Relaxed surfaces of MnGeO4 (Cmmm)

Miller indices refer to the conventional cell with roughly a = 6.2 Å, b = 6.2 Å, c = 2.9 Å. A slab's termination, or an adsorbate's site, needn't be the most stable one. Unless it was free, the lattice is the bulk crystal's, which may come from another functional.

A (100) slab with H2O added as an adsorbate (8 Ge, 2 H, 8 Mn and 33 O atoms), relaxed in r2SCAN with the first 14 atoms held:
51
Lattice="5.7317 0 0 0 6.2492 0 0 0 26.0129" pbc="T T F"
O 2.859 3.129 5.842
O 5.725 3.129 5.842
Ge 1.426 3.13 6.923
Ge 4.292 3.13 6.923
O 1.426 1.178 6.986
O 4.292 1.178 6.986
O 1.426 5.082 6.984
O 4.292 5.082 6.984
Mn 2.859 0.005 7.212
Mn 5.725 0.005 7.212
O 2.859 3.13 8.27
O 5.725 3.13 8.27
O 2.859 0.004 9.001
O 5.725 0.004 9.001
Mn 2.859 3.126 10.107
Mn 5.725 3.127 10.112
O 1.425 1.899 10.155
O 4.293 1.899 10.155
O 1.426 4.358 10.175
O 4.293 4.358 10.175
Ge 1.428 0.004 10.26
Ge 4.291 0.004 10.26
O 2.86 0.018 11.424
O 5.725 0.016 11.409
O 2.86 3.091 12.064
O 5.724 3.093 12.105
Ge 1.453 3.104 13.261
Ge 4.264 3.106 13.263
O 1.433 5.017 13.285
O 4.285 5.017 13.288
Mn 5.725 6.225 13.347
O 1.427 1.197 13.363
O 4.291 1.197 13.367
Mn 2.859 6.226 13.384
O 2.857 3.139 14.508
O 5.727 3.159 14.49
O 5.729 6.131 15.187
O 2.856 6.15 15.278
Mn 5.719 3.08 16.261
O 1.378 1.866 16.377
O 4.331 1.864 16.376
Mn 2.86 3.046 16.477
Ge 1.38 6.19 16.489
Ge 4.341 6.182 16.487
O 1.415 4.259 16.605
O 4.311 4.27 16.552
O 5.726 6.235 17.635
O 2.86 0.042 17.715
H 2.863 0.929 18.167
O 2.934 2.724 18.287
H 2.251 3.233 18.742

A (100) slab with H2O added as an adsorbate (8 Ge, 2 H, 8 Mn and 33 O atoms), relaxed in r2SCAN with the first 14 atoms held:
51
Lattice="5.7317 0 0 0 6.2492 0 0 0 26.0129" pbc="T T F"
O 2.859 3.129 5.842
O 5.725 3.129 5.842
Ge 1.426 3.13 6.923
Ge 4.292 3.13 6.923
O 1.426 1.178 6.986
O 4.292 1.178 6.986
O 1.426 5.082 6.984
O 4.292 5.082 6.984
Mn 2.859 0.005 7.212
Mn 5.725 0.005 7.212
O 2.859 3.13 8.27
O 5.725 3.13 8.27
O 2.859 0.004 9.001
O 5.725 0.004 9.001
Mn 2.859 3.133 10.106
Mn 5.725 3.133 10.101
O 1.426 1.903 10.177
O 4.292 1.903 10.176
O 1.427 4.358 10.154
O 4.292 4.358 10.154
Ge 1.426 0.006 10.267
Ge 4.292 0.005 10.266
O 2.859 6.241 11.416
O 5.724 6.239 11.421
O 2.859 3.174 12.096
O 5.724 3.177 12.082
Ge 1.411 3.161 13.249
O 1.421 1.253 13.285
O 4.296 1.253 13.288
Ge 4.307 3.159 13.251
Mn 2.858 0.042 13.386
Mn 5.725 0.041 13.398
O 1.426 5.061 13.382
O 4.291 5.061 13.384
O 2.857 3.097 14.486
O 5.727 3.113 14.523
O 5.727 0.135 15.248
O 2.855 0.151 15.221
Mn 2.862 3.192 16.253
Mn 5.721 3.229 16.386
O 1.466 4.396 16.365
O 4.254 4.399 16.353
Ge 1.436 0.089 16.543
Ge 4.278 0.092 16.544
O 1.431 2.035 16.62
O 4.283 2.026 16.579
O 2.857 0.029 17.655
O 5.723 6.191 17.672
H 5.708 4.69 18.294
O 5.646 3.671 18.356
H 0.69 3.348 18.831

A (100) slab with NH3 added as an adsorbate (8 Ge, 3 H, 8 Mn, 1 N and 32 O atoms), relaxed in r2SCAN with the first 14 atoms held:
52
Lattice="5.7317 0 0 0 6.2492 0 0 0 26.0129" pbc="T T F"
O 2.859 3.129 5.842
O 5.725 3.129 5.842
Ge 1.426 3.13 6.923
Ge 4.292 3.13 6.923
O 1.426 1.178 6.986
O 4.292 1.178 6.986
O 1.426 5.082 6.984
O 4.292 5.082 6.984
Mn 2.859 0.005 7.212
Mn 5.725 0.005 7.212
O 2.859 3.13 8.27
O 5.725 3.13 8.27
O 2.859 0.004 9.001
O 5.725 0.004 9.001
Mn 2.859 3.126 10.112
Mn 5.725 3.125 10.106
O 1.425 1.898 10.154
O 4.286 1.898 10.154
O 1.432 4.358 10.174
O 4.295 4.358 10.175
Ge 1.425 0.003 10.261
Ge 4.294 0.004 10.261
O 2.859 0.016 11.414
O 5.725 0.018 11.426
O 2.86 3.092 12.107
O 5.726 3.089 12.057
Ge 1.397 3.105 13.26
Ge 4.323 3.103 13.26
O 1.418 5.017 13.289
O 4.295 5.016 13.296
O 1.43 1.196 13.376
O 4.296 1.195 13.368
Mn 2.86 6.223 13.356
Mn 5.726 6.225 13.39
O 5.727 3.136 14.498
O 2.86 3.16 14.49
O 2.86 6.13 15.206
O 5.725 6.15 15.285
Mn 2.862 3.084 16.257
O 1.475 1.872 16.411
O 4.244 1.874 16.384
Mn 5.726 3.046 16.492
Ge 1.467 6.186 16.507
Ge 4.25 6.19 16.508
O 1.443 4.261 16.598
O 4.281 4.262 16.623
O 5.72 0.064 17.723
O 2.859 6.238 17.656
H -0.001 1.019 18.153
N 5.728 2.63 18.383
H 0.807 3.066 18.815
H 4.915 3.061 18.816

A (100) slab with NH3 added as an adsorbate (8 Ge, 3 H, 8 Mn, 1 N and 32 O atoms), relaxed in r2SCAN with the first 14 atoms held:
52
Lattice="5.7317 0 0 0 6.2492 0 0 0 26.0129" pbc="T T F"
O 2.859 3.129 5.842
O 5.725 3.129 5.842
Ge 1.426 3.13 6.923
Ge 4.292 3.13 6.923
O 1.426 1.178 6.986
O 4.292 1.178 6.986
O 1.426 5.082 6.984
O 4.292 5.082 6.984
Mn 2.859 0.005 7.212
Mn 5.725 0.005 7.212
O 2.859 3.13 8.27
O 5.725 3.13 8.27
O 2.859 0.004 9.001
O 5.725 0.004 9.001
Mn 2.859 3.127 10.106
Mn 5.725 3.126 10.1
O 1.427 1.9 10.158
O 4.292 1.9 10.158
O 1.426 4.356 10.171
O 4.292 4.356 10.171
Ge 1.426 0.003 10.267
Ge 4.293 0.003 10.267
O 2.859 0.011 11.419
O 5.725 0.011 11.422
O 2.859 3.104 12.095
O 5.725 3.104 12.073
Ge 1.407 3.111 13.246
Ge 4.311 3.111 13.246
O 1.425 5.017 13.316
O 4.294 5.017 13.315
O 1.426 1.209 13.363
O 4.292 1.209 13.363
Mn 2.859 6.233 13.39
Mn 5.725 6.233 13.402
O 2.859 3.14 14.481
O 5.725 3.132 14.515
O 2.859 6.183 15.236
O 5.725 6.189 15.252
Mn 2.859 3.095 16.244
Mn 5.725 3.081 16.4
O 1.458 1.902 16.451
O 4.26 1.902 16.452
O 1.449 4.268 16.554
O 4.27 4.268 16.553
Ge 1.434 6.21 16.556
Ge 4.284 6.209 16.557
O 5.725 0.016 17.682
O 2.859 6.236 17.678
N 5.727 2.871 18.426
H 5.728 1.852 18.562
H 0.819 3.304 18.827
H 4.904 3.303 18.828

A (100) slab (8 Ge, 8 Mn and 32 O atoms), relaxed in r2SCAN with the first 14 atoms held:
48
Lattice="5.7317 0 0 0 6.2492 0 0 0 26.0129" pbc="T T F"
O 2.859 3.129 5.842
O 5.725 3.129 5.842
Ge 1.426 3.13 6.923
Ge 4.292 3.13 6.923
O 1.426 1.178 6.986
O 4.292 1.178 6.986
O 1.426 5.082 6.984
O 4.292 5.082 6.984
Mn 2.859 0.005 7.212
Mn 5.725 0.005 7.212
O 2.859 3.13 8.27
O 5.725 3.13 8.27
O 2.859 0.004 9.001
O 5.725 0.004 9.001
Mn 2.859 3.128 10.1
Mn 5.725 3.128 10.1
O 1.426 1.903 10.165
O 4.292 1.903 10.165
O 1.427 4.354 10.167
O 4.292 4.354 10.167
Ge 1.426 0.004 10.271
Ge 4.292 0.004 10.271
O 2.859 0.005 11.42
O 5.725 0.005 11.42
O 2.859 3.127 12.093
O 5.725 3.127 12.093
Ge 1.426 3.127 13.242
Ge 4.292 3.127 13.242
O 1.427 1.229 13.348
O 4.292 1.229 13.348
O 1.426 5.026 13.345
O 4.292 5.026 13.345
Mn 2.859 0.003 13.413
Mn 5.725 0.003 13.413
O 2.859 3.128 14.512
O 5.725 3.128 14.512
O 2.859 0 15.244
O 5.725 0.001 15.244
Mn 2.859 3.126 16.301
Mn 5.725 3.126 16.301
O 1.426 1.953 16.528
O 4.292 1.953 16.527
O 1.426 4.298 16.529
O 4.292 4.298 16.529
Ge 1.426 0.001 16.59
Ge 4.292 0.001 16.59
O 2.859 0.002 17.671
O 5.725 0.002 17.671
